Relaxed surfaces of Ag42Rb5 (P4/mmm)

Miller indices refer to the conventional cell with roughly a = 4.1 Å, c = 65.3 Å. A slab's termination, or an adsorbate's site, needn't be the most stable one. Unless it was free, the lattice is the bulk crystal's, which may come from another functional.

A (001) slab (42 Ag and 5 Rb atoms), relaxed in r2SCAN+rVV10 with the first 43 atoms held:
47
Lattice="4.0815 0 0 0 4.0815 0 0 0 75.3567" pbc="T T F"
Rb 0 0 12.239
Rb 2.041 2.041 16.528
Rb 0 0 20.9
Ag 2.041 0 23.814
Ag 0 2.041 23.814
Ag 0 0 25.844
Ag 2.041 2.041 25.835
Ag 2.041 0 27.874
Ag 0 2.041 27.874
Ag 0 0 29.912
Ag 2.041 2.041 29.909
Ag 2.041 0 31.944
Ag 0 2.041 31.944
Ag 0 0 33.98
Ag 2.041 2.041 33.978
Ag 2.041 0 36.014
Ag 0 2.041 36.014
Ag 0 0 38.05
Ag 2.041 2.041 38.049
Ag 2.041 0 40.084
Ag 0 2.041 40.084
Ag 0 0 42.119
Ag 2.041 2.041 42.119
Ag 2.041 0 44.153
Ag 0 2.041 44.153
Ag 0 0 46.188
Ag 2.041 2.041 46.188
Ag 2.041 0 48.222
Ag 0 2.041 48.222
Ag 0 0 50.257
Ag 2.041 2.041 50.257
Ag 2.041 0 52.293
Ag 0 2.041 52.293
Ag 0 0 54.327
Ag 2.041 2.041 54.328
Ag 2.041 0 56.363
Ag 0 2.041 56.363
Ag 0 0 58.394
Ag 2.041 2.041 58.398
Ag 2.041 0 60.432
Ag 0 2.041 60.432
Ag 0 0 62.462
Ag 2.041 2.041 62.471
Rb 2.041 2.041 7.995
Ag 2.041 0 64.493
Ag 0 2.041 64.493
Rb 0 0 67.371

A (001) slab (84 Ag and 10 Rb atoms), relaxed in r2SCAN+rVV10:
94
Lattice="5.7722 0 0 0 5.7722 0 0 0 79.729" pbc="T T F"
Rb 0 0 8.203
Rb 2.886 0 12.309
Rb 0 2.886 12.309
Rb 0 0 16.664
Rb 2.886 2.886 16.667
Ag 1.443 1.443 19.58
Ag 4.329 1.443 19.58
Ag 1.443 4.329 19.58
Ag 4.329 4.329 19.58
Ag 0 0 21.608
Ag 2.886 0 21.599
Ag 0 2.886 21.599
Ag 2.886 2.886 21.607
Ag 1.443 1.443 23.633
Ag 4.329 1.443 23.633
Ag 1.443 4.329 23.633
Ag 4.329 4.329 23.633
Ag 0 0 25.667
Ag 2.886 0 25.663
Ag 0 2.886 25.663
Ag 2.886 2.886 25.667
Ag 1.443 1.443 27.692
Ag 4.329 1.443 27.692
Ag 1.443 4.329 27.692
Ag 4.329 4.329 27.692
Ag 0 0 29.722
Ag 2.886 0 29.72
Ag 0 2.886 29.72
Ag 2.886 2.886 29.722
Ag 1.443 1.443 31.749
Ag 4.329 1.443 31.749
Ag 1.443 4.329 31.749
Ag 4.329 4.329 31.749
Ag 0 0 33.778
Ag 2.886 0 33.777
Ag 0 2.886 33.777
Ag 2.886 2.886 33.778
Ag 1.443 1.443 35.808
Ag 4.329 1.443 35.808
Ag 1.443 4.329 35.808
Ag 4.329 4.329 35.808
Ag 0 0 37.836
Ag 2.886 0 37.836
Ag 0 2.886 37.836
Ag 2.886 2.886 37.836
Ag 1.443 1.443 39.864
Ag 4.329 1.443 39.864
Ag 1.443 4.329 39.864
Ag 4.329 4.329 39.864
Ag 0 0 41.893
Ag 2.886 0 41.893
Ag 0 2.886 41.893
Ag 2.886 2.886 41.893
Ag 1.443 1.443 43.921
Ag 4.329 1.443 43.921
Ag 1.443 4.329 43.921
Ag 4.329 4.329 43.921
Ag 0 0 45.951
Ag 2.886 0 45.952
Ag 0 2.886 45.952
Ag 2.886 2.886 45.951
Ag 1.443 1.443 47.98
Ag 4.329 1.443 47.98
Ag 1.443 4.329 47.98
Ag 4.329 4.329 47.98
Ag 0 0 50.007
Ag 2.886 0 50.009
Ag 0 2.886 50.009
Ag 2.886 2.886 50.007
Ag 1.443 1.443 52.037
Ag 4.329 1.443 52.037
Ag 1.443 4.329 52.037
Ag 4.329 4.329 52.037
Ag 0 0 54.062
Ag 2.886 0 54.066
Ag 0 2.886 54.066
Ag 2.886 2.886 54.062
Ag 1.443 1.443 56.096
Ag 4.329 1.443 56.096
Ag 1.443 4.329 56.096
Ag 4.329 4.329 56.096
Ag 0 0 58.122
Ag 2.886 0 58.13
Ag 0 2.886 58.13
Ag 2.886 2.886 58.121
Ag 1.443 1.443 60.149
Ag 4.329 1.443 60.149
Ag 1.443 4.329 60.149
Ag 4.329 4.329 60.149
Rb 0 0 63.062
Rb 2.886 2.886 63.065
Rb 2.886 0 67.42
Rb 0 2.886 67.42
Rb 2.886 2.886 71.526

A (117) slab (168 Ag and 20 Rb atoms), relaxed in r2SCAN+rVV10 with the first 71 atoms held:
188
Lattice="5.7722 0 0 2.8861 66.9499 0 0 0 26.9498" pbc="T T F"
Ag 2.886 9.223 11.506
Ag 5.772 9.226 11.507
Rb 5.772 18.686 11.474
Ag 4.329 52.658 11.631
Ag 7.215 52.658 11.631
Ag 2.886 0.594 11.802
Ag 5.772 0.594 11.802
Ag 4.329 44.027 11.927
Ag 7.215 44.027 11.927
Ag 1.443 15.472 11.97
Ag 4.329 15.472 11.97
Ag 2.886 58.914 12.098
Ag 5.772 58.914 12.098
Ag 1.443 6.851 12.269
Ag 4.329 6.851 12.269
Ag 2.886 50.283 12.393
Ag 5.772 50.282 12.393
Rb 5.772 31.903 12.63
Ag 4.329 65.168 12.564
Ag 7.215 65.168 12.564
Ag 2.886 13.101 12.733
Ag 5.772 13.11 12.736
Ag 2.886 41.648 12.687
Ag 5.772 41.656 12.69
Rb 2.886 22.854 12.793
Ag 4.329 56.539 12.86
Ag 7.215 56.539 12.86
Ag 2.886 4.475 13.031
Ag 5.772 4.474 13.03
Ag 4.329 47.907 13.155
Ag 7.215 47.907 13.155
Ag 2.886 62.793 13.326
Ag 5.772 62.793 13.326
Ag 1.443 10.73 13.497
Ag 4.329 10.73 13.497
Ag 4.329 39.285 13.453
Ag 7.215 39.285 13.453
Ag 2.886 54.163 13.621
Ag 5.772 54.163 13.621
Ag 1.443 2.099 13.792
Ag 4.329 2.099 13.792
Rb 2.886 36.071 13.949
Ag 2.886 45.531 13.916
Ag 5.772 45.535 13.917
Rb 5.772 26.943 14.087
Ag 4.329 60.418 14.087
Ag 7.215 60.418 14.087
Rb 2.886 17.815 14.225
Ag 2.886 8.355 14.259
Ag 5.772 8.352 14.258
Ag 4.329 51.787 14.383
Ag 7.215 51.787 14.383
Ag 2.886 66.673 14.554
Ag 5.772 66.673 14.554
Ag 1.443 14.601 14.722
Ag 4.329 14.601 14.722
Ag 4.329 43.156 14.678
Ag 7.215 43.156 14.678
Ag 2.886 58.043 14.849
Ag 5.772 58.043 14.849
Ag 1.443 5.98 15.02
Ag 4.329 5.98 15.02
Ag 2.886 49.411 15.144
Ag 5.772 49.412 15.145
Ag 4.329 64.297 15.315
Ag 7.215 64.297 15.315
Rb 2.886 31.032 15.382
Ag 2.886 40.785 15.442
Ag 5.772 40.777 15.439
Ag 2.886 12.239 15.488
Ag 5.772 12.23 15.485
Rb 5.771 29.315 6.984
Rb 2.886 18.633 7.337
Rb 2.885 38.172 7.464
Ag 4.349 41.141 8.11
Ag 7.196 41.141 8.11
Ag 2.886 55.874 8.24
Ag 5.772 55.873 8.24
Ag 1.443 3.812 8.41
Ag 4.33 3.812 8.41
Ag 2.886 47.274 8.527
Ag 5.772 47.276 8.526
Ag 4.329 62.148 8.703
Ag 7.215 62.148 8.703
Ag 2.886 10.079 8.845
Ag 5.772 10.08 8.844
Rb 5.77 23.905 8.865
Rb 2.886 33.145 8.852
Ag 4.329 53.518 8.899
Ag 7.216 53.518 8.899
Ag 2.886 1.455 9.07
Ag 5.772 1.454 9.07
Ag 4.331 44.922 9.156
Ag 7.213 44.922 9.156
Ag 1.432 16.231 9.323
Ag 4.34 16.231 9.322
Ag 2.886 59.789 9.334
Ag 5.772 59.789 9.333
Ag 1.443 7.719 9.483
Ag 4.329 7.719 9.482
Ag 2.886 51.172 9.62
Ag 5.772 51.173 9.619
Ag 4.329 66.059 9.788
Ag 7.215 66.059 9.789
Ag 2.886 42.615 9.933
Ag 2.886 13.915 9.963
Ag 5.772 13.9 9.95
Ag 5.772 42.611 9.959
Ag 4.329 57.465 10.07
Ag 7.216 57.465 10.07
Ag 2.886 5.403 10.244
Ag 5.772 5.403 10.244
Ag 4.329 48.844 10.37
Ag 7.215 48.844 10.37
Ag 2.886 63.73 10.542
Ag 5.772 63.73 10.542
Rb 2.885 28.041 10.571
Ag 1.444 11.618 10.722
Ag 4.328 11.618 10.722
Ag 4.315 40.175 10.74
Ag 7.229 40.175 10.739
Rb 5.771 37.021 10.866
Ag 2.886 55.052 10.905
Ag 5.772 55.053 10.905
Ag 1.443 2.989 11.074
Ag 4.329 2.989 11.074
Ag 2.886 46.42 11.192
Ag 5.772 46.417 11.193
Ag 4.329 61.304 11.363
Ag 7.215 61.304 11.363
Ag 4.329 55.655 15.583
Ag 7.215 55.655 15.583
Ag 2.886 3.59 15.755
Ag 5.772 3.591 15.756
Ag 4.329 47.021 15.871
Ag 7.215 47.021 15.871
Ag 2.886 61.902 16.043
Ag 5.772 61.903 16.043
Ag 4.332 38.43 16.142
Ag 7.212 38.43 16.141
Ag 1.444 9.84 16.217
Ag 4.328 9.84 16.217
Rb 5.773 21.616 16.318
Ag 2.886 53.23 16.405
Ag 5.772 53.229 16.405
Ag 1.443 1.166 16.579
Ag 4.329 1.166 16.579
Ag 2.886 44.613 16.705
Ag 5.772 44.606 16.707
Ag 4.329 59.49 16.876
Ag 7.215 59.49 16.876
Ag 2.886 7.423 17.041
Ag 5.772 7.425 17.038
Ag 4.329 50.901 17.158
Ag 7.215 50.901 17.158
Ag 2.886 65.783 17.327
Ag 5.772 65.784 17.327
Ag 1.457 13.633 17.421
Ag 4.315 13.633 17.421
Ag 4.319 42.29 17.46
Ag 7.225 42.29 17.46
Ag 2.886 57.166 17.615
Ag 5.772 57.166 17.615
Ag 1.443 5.1 17.786
Ag 4.329 5.1 17.786
Rb 5.773 16.666 17.846
Rb 2.886 25.495 17.857
Ag 2.886 48.554 17.876
Ag 5.772 48.555 17.876
Ag 4.329 63.439 18.047
Ag 7.215 63.439 18.047
Ag 2.886 39.869 18.1
Ag 5.772 39.959 18.101
Ag 4.329 54.809 18.245
Ag 7.215 54.809 18.245
Ag 2.886 11.332 18.259
Ag 5.772 11.346 18.253
Ag 2.886 2.744 18.418
Ag 5.772 2.743 18.418
Ag 4.33 46.199 18.537
Ag 7.214 46.199 18.537
Rb 5.771 36.555 18.722
Ag 2.886 61.083 18.707
Ag 5.772 61.083 18.708
Ag 1.44 8.99 18.885
Ag 4.331 8.99 18.885
Rb 5.772 29.555 18.898
Rb 2.888 20.513 20.025

A (111) slab (168 Ag and 20 Rb atoms), relaxed in r2SCAN+rVV10 with the first 71 atoms held:
188
Lattice="5.7722 0 0 2.8861 63.8942 0 0 0 27.4956" pbc="T T F"
Ag 1.443 3.869 11.631
Ag 4.329 3.869 11.631
Rb 5.772 36.036 11.641
Ag 1.443 7.935 11.815
Ag 4.329 7.935 11.815
Rb 2.886 40.404 11.839
Ag 1.443 12.002 11.999
Ag 4.329 12.002 11.999
Ag 2.886 45.343 12.062
Ag 5.772 45.334 12.062
Ag 1.443 16.067 12.183
Ag 4.329 16.067 12.183
Ag 2.886 49.407 12.246
Ag 5.772 49.403 12.246
Ag 1.443 20.123 12.366
Ag 4.329 20.123 12.366
Ag 2.886 53.47 12.43
Ag 5.772 53.469 12.43
Ag 2.886 57.536 12.614
Ag 5.772 57.536 12.614
Ag 2.886 61.601 12.797
Ag 5.772 61.601 12.797
Ag 2.886 1.772 12.981
Ag 5.772 1.771 12.981
Ag 2.886 5.837 13.165
Ag 5.772 5.837 13.165
Ag 2.886 9.904 13.349
Ag 5.772 9.903 13.349
Ag 4.329 43.25 13.412
Ag 7.215 43.25 13.412
Ag 2.886 13.969 13.533
Ag 5.772 13.966 13.533
Ag 4.329 47.306 13.596
Ag 7.215 47.306 13.596
Ag 2.886 18.039 13.717
Ag 5.772 18.029 13.716
Ag 4.329 51.371 13.779
Ag 7.215 51.371 13.779
Rb 5.772 22.969 13.94
Ag 4.329 55.437 13.963
Ag 7.215 55.437 13.963
Rb 2.886 27.337 14.137
Ag 4.329 59.504 14.147
Ag 7.215 59.504 14.147
Rb 5.772 31.621 14.331
Ag 4.329 63.568 14.331
Ag 7.215 63.568 14.331
Ag 1.443 3.739 14.515
Ag 4.329 3.739 14.515
Rb 2.886 35.906 14.525
Ag 1.443 7.805 14.698
Ag 4.329 7.805 14.698
Rb 5.772 40.273 14.722
Ag 1.443 11.871 14.882
Ag 4.329 11.871 14.882
Ag 2.886 45.204 14.945
Ag 5.772 45.213 14.945
Ag 1.443 15.937 15.066
Ag 4.329 15.937 15.066
Ag 2.886 49.273 15.129
Ag 5.772 49.277 15.129
Ag 1.443 19.992 15.25
Ag 4.329 19.992 15.25
Ag 2.886 53.338 15.313
Ag 5.772 53.34 15.313
Ag 2.886 57.405 15.497
Ag 5.772 57.406 15.497
Ag 2.886 61.471 15.681
Ag 5.772 61.471 15.681
Ag 2.886 1.641 15.864
Ag 5.772 1.641 15.864
Rb 5.773 21.174 6.445
Rb 2.885 26.967 6.488
Rb 5.772 31.664 6.709
Rb 5.774 42.592 7.488
Rb 2.886 36.299 7.743
Ag 2.886 18.296 8.044
Ag 5.772 18.198 8.082
Ag 4.329 55.682 8.317
Ag 7.215 55.682 8.317
Ag 4.329 59.774 8.46
Ag 7.215 59.774 8.46
Ag 4.329 63.826 8.64
Ag 7.215 63.826 8.64
Ag 1.443 3.995 8.811
Ag 4.329 3.995 8.811
Ag 1.443 8.07 8.997
Ag 4.329 8.07 8.997
Ag 1.442 12.146 9.182
Ag 4.33 12.146 9.182
Ag 2.886 45.406 9.224
Ag 1.455 16.133 9.278
Ag 4.317 16.133 9.278
Ag 5.772 45.504 9.256
Ag 5.772 49.541 9.434
Ag 2.886 49.554 9.432
Ag 2.886 53.569 9.532
Ag 5.772 53.571 9.533
Ag 1.432 20.185 9.552
Ag 4.341 20.185 9.552
Ag 2.886 57.682 9.692
Ag 5.772 57.681 9.692
Ag 2.886 61.74 9.878
Ag 5.772 61.739 9.878
Ag 2.886 1.906 10.051
Ag 5.772 1.906 10.051
Ag 2.886 5.971 10.229
Ag 5.772 5.971 10.229
Rb 2.886 23.215 10.345
Rb 5.772 27.724 10.303
Ag 2.886 10.044 10.41
Ag 5.772 10.044 10.411
Rb 2.886 31.939 10.539
Ag 2.886 14.105 10.613
Ag 5.772 14.112 10.609
Ag 4.333 43.387 10.586
Ag 7.211 43.387 10.586
Ag 4.318 47.443 10.654
Ag 7.226 47.443 10.654
Ag 2.886 18.116 10.87
Ag 5.772 18.116 10.889
Ag 4.33 51.522 10.852
Ag 7.214 51.522 10.852
Ag 4.329 55.576 11.107
Ag 7.215 55.576 11.107
Ag 4.329 59.638 11.284
Ag 7.215 59.638 11.284
Ag 4.329 63.701 11.465
Ag 7.215 63.701 11.465
Ag 2.886 5.704 16.028
Ag 5.772 5.704 16.028
Ag 2.886 9.765 16.209
Ag 5.772 9.764 16.21
Ag 4.32 43.126 16.249
Ag 7.224 43.127 16.249
Ag 2.886 13.825 16.39
Ag 5.772 13.827 16.39
Ag 4.326 47.204 16.445
Ag 7.218 47.204 16.445
Ag 2.886 17.83 16.608
Ag 5.772 17.825 16.592
Ag 4.329 51.239 16.635
Ag 7.215 51.239 16.635
Ag 4.329 55.289 16.887
Ag 7.215 55.289 16.887
Ag 4.329 59.366 17.085
Ag 7.215 59.366 17.085
Ag 4.329 63.438 17.268
Ag 7.215 63.439 17.268
Ag 1.443 3.608 17.442
Ag 4.329 3.608 17.442
Ag 1.443 7.662 17.62
Ag 4.329 7.662 17.62
Rb 2.887 22.742 17.557
Ag 1.443 11.716 17.799
Ag 4.329 11.716 17.799
Ag 2.886 45.141 17.826
Ag 5.772 45.148 17.804
Ag 1.442 15.812 17.972
Ag 4.33 15.812 17.972
Ag 1.429 19.681 18.044
Ag 4.343 19.68 18.044
Rb 5.772 27.207 17.992
Ag 2.886 49.149 18.05
Ag 5.772 49.148 18.046
Rb 2.886 31.468 18.174
Ag 2.886 53.243 18.207
Ag 5.772 53.244 18.207
Rb 5.772 35.693 18.31
Rb 2.886 40.14 18.297
Ag 2.886 57.261 18.309
Ag 5.772 57.26 18.31
Ag 2.886 61.342 18.498
Ag 5.772 61.342 18.499
Ag 2.886 1.525 18.685
Ag 5.772 1.525 18.685
Ag 2.886 5.579 18.861
Ag 5.772 5.578 18.86
Ag 2.886 9.625 19.036
Ag 5.772 9.625 19.037
Ag 4.345 43.136 19.048
Ag 7.199 43.136 19.048
Ag 2.886 13.705 19.186
Ag 5.772 13.704 19.187
Ag 4.33 47.072 19.29
Ag 7.214 47.072 19.29
Ag 4.329 51.139 19.432
Ag 7.215 51.139 19.432

A (102) slab (126 Ag and 15 Rb atoms), relaxed in r2SCAN+rVV10 with the first 86 atoms held:
141
Lattice="4.0815 0 0 0 64.3488 0 0 0 31.5514" pbc="T T F"
Ag 2.041 57 12.15
Ag 0 9.056 12.19
Ag 2.041 11.075 12.449
Rb 2.041 26.626 12.38
Ag 2.041 42.621 12.368
Ag 0 59.018 12.408
Ag 0 44.635 12.626
Ag 0 13.09 12.706
Ag 2.041 61.037 12.666
Ag 2.041 46.648 12.883
Ag 0 63.054 12.924
Ag 2.041 15.112 12.965
Ag 0 48.669 13.142
Ag 2.041 0.723 13.182
Ag 0 17.125 13.222
Ag 0 2.742 13.44
Ag 2.041 50.684 13.4
Ag 2.041 19.139 13.48
Rb 2.041 35.134 13.468
Ag 2.041 4.76 13.698
Ag 0 52.704 13.658
Rb 0 22.03 13.85
Ag 2.041 54.722 13.916
Ag 0 6.779 13.957
Ag 2.041 8.799 14.215
Ag 0 56.741 14.174
Ag 0 42.362 14.393
Ag 2.041 58.759 14.432
Ag 0 10.817 14.473
Ag 2.041 44.367 14.649
Ag 2.041 12.835 14.731
Ag 0 60.778 14.69
Rb 0 30.621 14.948
Ag 0 46.389 14.908
Ag 2.041 62.796 14.948
Ag 0 14.853 14.989
Ag 0 0.464 15.206
Ag 2.041 16.876 15.248
Ag 2.041 48.407 15.166
Ag 0 50.426 15.424
Ag 2.041 2.483 15.465
Ag 0 18.88 15.504
Ag 0 4.501 15.723
Ag 2.041 52.444 15.682
Ag 0 54.463 15.94
Ag 2.041 6.52 15.981
Rb 0 39.212 16.047
Ag 0 8.538 16.239
Ag 2.041 56.482 16.198
Rb 2.041 26.108 16.429
Ag 2.041 42.103 16.417
Ag 2.041 10.558 16.497
Ag 0 58.501 16.457
Ag 0 44.117 16.674
Ag 2.041 60.519 16.715
Ag 0 12.573 16.755
Ag 2.041 46.13 16.932
Ag 2.041 14.594 17.014
Ag 0 62.537 16.973
Ag 2.041 0.206 17.231
Ag 0 48.152 17.19
Ag 0 16.608 17.271
Ag 2.041 50.167 17.448
Ag 0 2.224 17.489
Ag 2.041 18.622 17.529
Rb 2.041 34.616 17.517
Ag 2.041 4.243 17.747
Ag 0 52.186 17.706
Rb 0 21.512 17.898
Ag 0 6.261 18.005
Ag 2.041 54.204 17.964
Ag 0 56.223 18.223
Ag 2.041 8.281 18.263
Ag 0 41.844 18.441
Ag 0 10.299 18.522
Ag 2.041 58.242 18.481
Ag 2.041 43.849 18.697
Ag 0 60.26 18.739
Ag 2.041 12.317 18.78
Ag 0 14.335 19.038
Rb 0 30.103 18.997
Ag 0 45.871 18.956
Ag 2.041 62.278 18.997
Ag 2.041 47.889 19.214
Ag 2.041 16.358 19.296
Ag 0 64.296 19.255
Rb 0 40.968 7.12
Ag 2.041 43.317 8.505
Ag 0 45.247 8.593
Rb 2.041 36.048 8.676
Ag 2.041 47.221 8.855
Ag 0 49.222 9.114
Ag 2.041 51.228 9.375
Ag 0 53.234 9.634
Ag 2.041 55.245 9.896
Ag 0 57.261 10.155
Rb 0 31.385 10.332
Ag 0 42.925 10.374
Ag 2.041 59.275 10.415
Ag 2.041 44.973 10.653
Ag 0 61.292 10.674
Ag 0 46.955 10.858
Ag 2.041 63.31 10.933
Ag 2.041 48.952 11.117
Ag 0 0.979 11.19
Ag 2.041 2.997 11.448
Ag 0 50.964 11.373
Ag 2.041 52.969 11.632
Ag 0 5.016 11.707
Rb 0 39.755 11.664
Ag 0 54.988 11.888
Ag 2.041 7.036 11.966
Ag 0 49.91 19.441
Ag 2.041 1.964 19.517
Ag 0 18.366 19.569
Ag 2.041 51.928 19.696
Ag 0 3.981 19.775
Ag 2.041 5.994 20.034
Ag 0 53.949 19.955
Ag 2.041 55.968 20.214
Ag 0 8.01 20.288
Ag 2.041 10.014 20.547
Ag 0 57.987 20.473
Ag 2.041 60.004 20.731
Ag 0 12.022 20.8
Ag 2.041 14.019 21.049
Rb 2.041 25.522 21.024
Ag 0 62.022 20.988
Ag 2.041 64.039 21.248
Ag 0 16.008 21.28
Ag 0 1.706 21.509
Ag 2.041 18.047 21.564
Ag 2.041 3.722 21.769
Ag 0 5.737 22.027
Ag 2.041 7.748 22.287
Rb 0 20.853 22.369
Ag 0 9.753 22.547
Ag 2.041 11.754 22.802
Ag 0 13.745 23.062
Ag 2.041 15.698 23.307
Ag 0 17.598 23.485

A (111) slab (168 Ag and 20 Rb atoms), relaxed in r2SCAN+rVV10 with the first 70 atoms held:
188
Lattice="5.7722 0 0 2.8861 63.8942 0 0 0 27.3122" pbc="T T F"
Rb 2.886 31.752 11.631
Ag 4.329 63.699 11.631
Ag 7.215 63.699 11.631
Ag 1.443 3.869 11.815
Ag 4.329 3.869 11.815
Rb 5.772 36.036 11.825
Ag 1.443 7.935 11.999
Ag 4.329 7.935 11.999
Rb 2.886 40.404 12.023
Ag 1.443 12.002 12.183
Ag 4.329 12.002 12.183
Ag 2.886 45.343 12.246
Ag 5.772 45.334 12.246
Ag 1.443 16.067 12.367
Ag 4.329 16.067 12.367
Ag 2.886 49.407 12.43
Ag 5.772 49.403 12.43
Ag 1.443 20.123 12.55
Ag 4.329 20.123 12.55
Ag 2.886 53.47 12.613
Ag 5.772 53.469 12.613
Ag 2.886 57.536 12.797
Ag 5.772 57.536 12.797
Ag 2.886 61.601 12.981
Ag 5.772 61.601 12.981
Ag 2.886 1.772 13.165
Ag 5.772 1.771 13.165
Ag 2.886 5.837 13.349
Ag 5.772 5.837 13.349
Ag 2.886 9.904 13.533
Ag 5.772 9.903 13.533
Ag 4.329 43.25 13.596
Ag 7.215 43.25 13.596
Ag 2.886 13.969 13.716
Ag 5.772 13.966 13.716
Ag 4.329 47.306 13.779
Ag 7.215 47.306 13.779
Ag 2.886 18.039 13.9
Ag 5.772 18.029 13.9
Ag 4.329 51.371 13.963
Ag 7.215 51.371 13.963
Rb 5.772 22.969 14.123
Ag 4.329 55.437 14.147
Ag 7.215 55.437 14.147
Rb 2.886 27.337 14.321
Ag 4.329 59.504 14.331
Ag 7.215 59.504 14.331
Rb 5.772 31.621 14.515
Ag 4.329 63.568 14.515
Ag 7.215 63.568 14.515
Ag 1.443 3.739 14.698
Ag 4.329 3.739 14.698
Rb 2.886 35.906 14.708
Ag 1.443 7.805 14.882
Ag 4.329 7.805 14.882
Rb 5.772 40.273 14.906
Ag 1.443 11.871 15.066
Ag 4.329 11.871 15.066
Ag 2.886 45.204 15.129
Ag 5.772 45.213 15.129
Ag 1.443 15.937 15.25
Ag 4.329 15.937 15.25
Ag 2.886 49.273 15.313
Ag 5.772 49.277 15.313
Ag 1.443 19.992 15.433
Ag 4.329 19.992 15.433
Ag 2.886 53.338 15.497
Ag 5.772 53.34 15.497
Ag 2.886 57.405 15.68
Ag 5.772 57.406 15.68
Rb 5.772 21.217 6.632
Rb 2.886 26.627 6.723
Rb 7.173 43.715 6.991
Rb 5.773 31.311 7.603
Ag 2.886 14.194 8.057
Ag 5.772 14.207 8.06
Rb 2.889 35.571 8.052
Ag 4.327 47.512 8.097
Ag 7.217 47.509 8.112
Ag 5.772 18.211 8.216
Ag 2.886 18.313 8.187
Ag 4.329 51.637 8.274
Ag 7.215 51.636 8.275
Ag 4.329 55.697 8.456
Ag 7.215 55.697 8.456
Ag 4.329 59.761 8.639
Ag 7.215 59.761 8.639
Ag 4.329 63.826 8.812
Ag 7.215 63.826 8.812
Ag 1.443 4.002 8.997
Ag 4.329 4.002 8.997
Ag 1.443 8.084 9.188
Ag 4.329 8.084 9.188
Ag 1.442 12.099 9.284
Ag 4.33 12.099 9.285
Ag 1.455 16.181 9.439
Ag 4.317 16.181 9.439
Ag 2.904 45.465 9.399
Ag 5.753 45.482 9.403
Ag 2.886 49.53 9.49
Ag 5.771 49.531 9.487
Ag 1.429 20.166 9.727
Ag 4.343 20.166 9.727
Ag 2.886 53.608 9.694
Ag 5.772 53.608 9.693
Ag 2.886 57.669 9.873
Ag 5.772 57.668 9.873
Ag 2.886 61.733 10.051
Ag 5.772 61.733 10.051
Ag 2.886 1.905 10.229
Ag 5.772 1.905 10.229
Ag 2.886 5.977 10.411
Ag 5.772 5.977 10.411
Ag 2.886 10.057 10.609
Ag 5.772 10.057 10.61
Rb 2.885 23.165 10.574
Rb 5.772 27.5 10.573
Ag 4.336 43.416 10.73
Ag 7.21 43.429 10.748
Ag 2.886 14.093 10.862
Ag 5.772 14.098 10.861
Ag 4.328 47.475 10.936
Ag 7.215 47.464 10.935
Ag 2.886 18.114 11.052
Ag 5.772 18.111 11.067
Ag 4.329 51.499 11.095
Ag 7.215 51.498 11.095
Ag 4.329 55.571 11.282
Ag 7.215 55.571 11.282
Ag 4.329 59.634 11.464
Ag 7.215 59.634 11.465
Ag 2.886 61.47 15.847
Ag 5.772 61.47 15.847
Ag 2.886 1.639 16.029
Ag 5.772 1.639 16.029
Ag 2.886 5.7 16.21
Ag 5.772 5.699 16.211
Ag 2.886 9.765 16.389
Ag 5.772 9.764 16.389
Ag 4.318 43.104 16.413
Ag 7.226 43.105 16.415
Ag 2.886 13.805 16.637
Ag 5.772 13.806 16.635
Ag 4.326 47.193 16.683
Ag 7.218 47.193 16.683
Ag 2.886 17.841 16.807
Ag 5.772 17.835 16.79
Ag 4.329 51.231 16.899
Ag 7.215 51.231 16.899
Ag 4.329 55.306 17.085
Ag 7.215 55.305 17.085
Ag 4.329 59.373 17.258
Ag 7.215 59.373 17.258
Ag 4.329 63.436 17.437
Ag 7.215 63.436 17.437
Ag 1.443 3.597 17.621
Ag 4.329 3.598 17.621
Rb 2.886 22.769 17.736
Ag 1.443 7.659 17.801
Ag 4.329 7.659 17.801
Ag 1.443 11.761 17.961
Ag 4.33 11.761 17.961
Ag 2.886 45.179 17.991
Ag 5.772 45.181 17.967
Ag 1.443 15.757 18.072
Ag 4.329 15.757 18.072
Ag 2.886 49.139 18.141
Ag 5.772 49.135 18.137
Ag 1.428 19.716 18.218
Ag 4.344 19.716 18.218
Rb 5.772 27.209 18.164
Rb 2.886 31.453 18.296
Ag 2.886 53.205 18.313
Ag 5.772 53.205 18.313
Rb 5.771 35.662 18.483
Rb 2.883 40.121 18.476
Ag 2.886 57.285 18.499
Ag 5.772 57.285 18.499
Ag 2.886 61.347 18.673
Ag 5.772 61.347 18.673
Ag 2.886 1.511 18.86
Ag 5.772 1.511 18.859
Ag 2.886 5.568 19.035
Ag 5.772 5.567 19.036
Ag 2.886 9.653 19.184
Ag 5.772 9.652 19.185
Ag 4.345 43.138 19.178
Ag 7.2 43.139 19.18
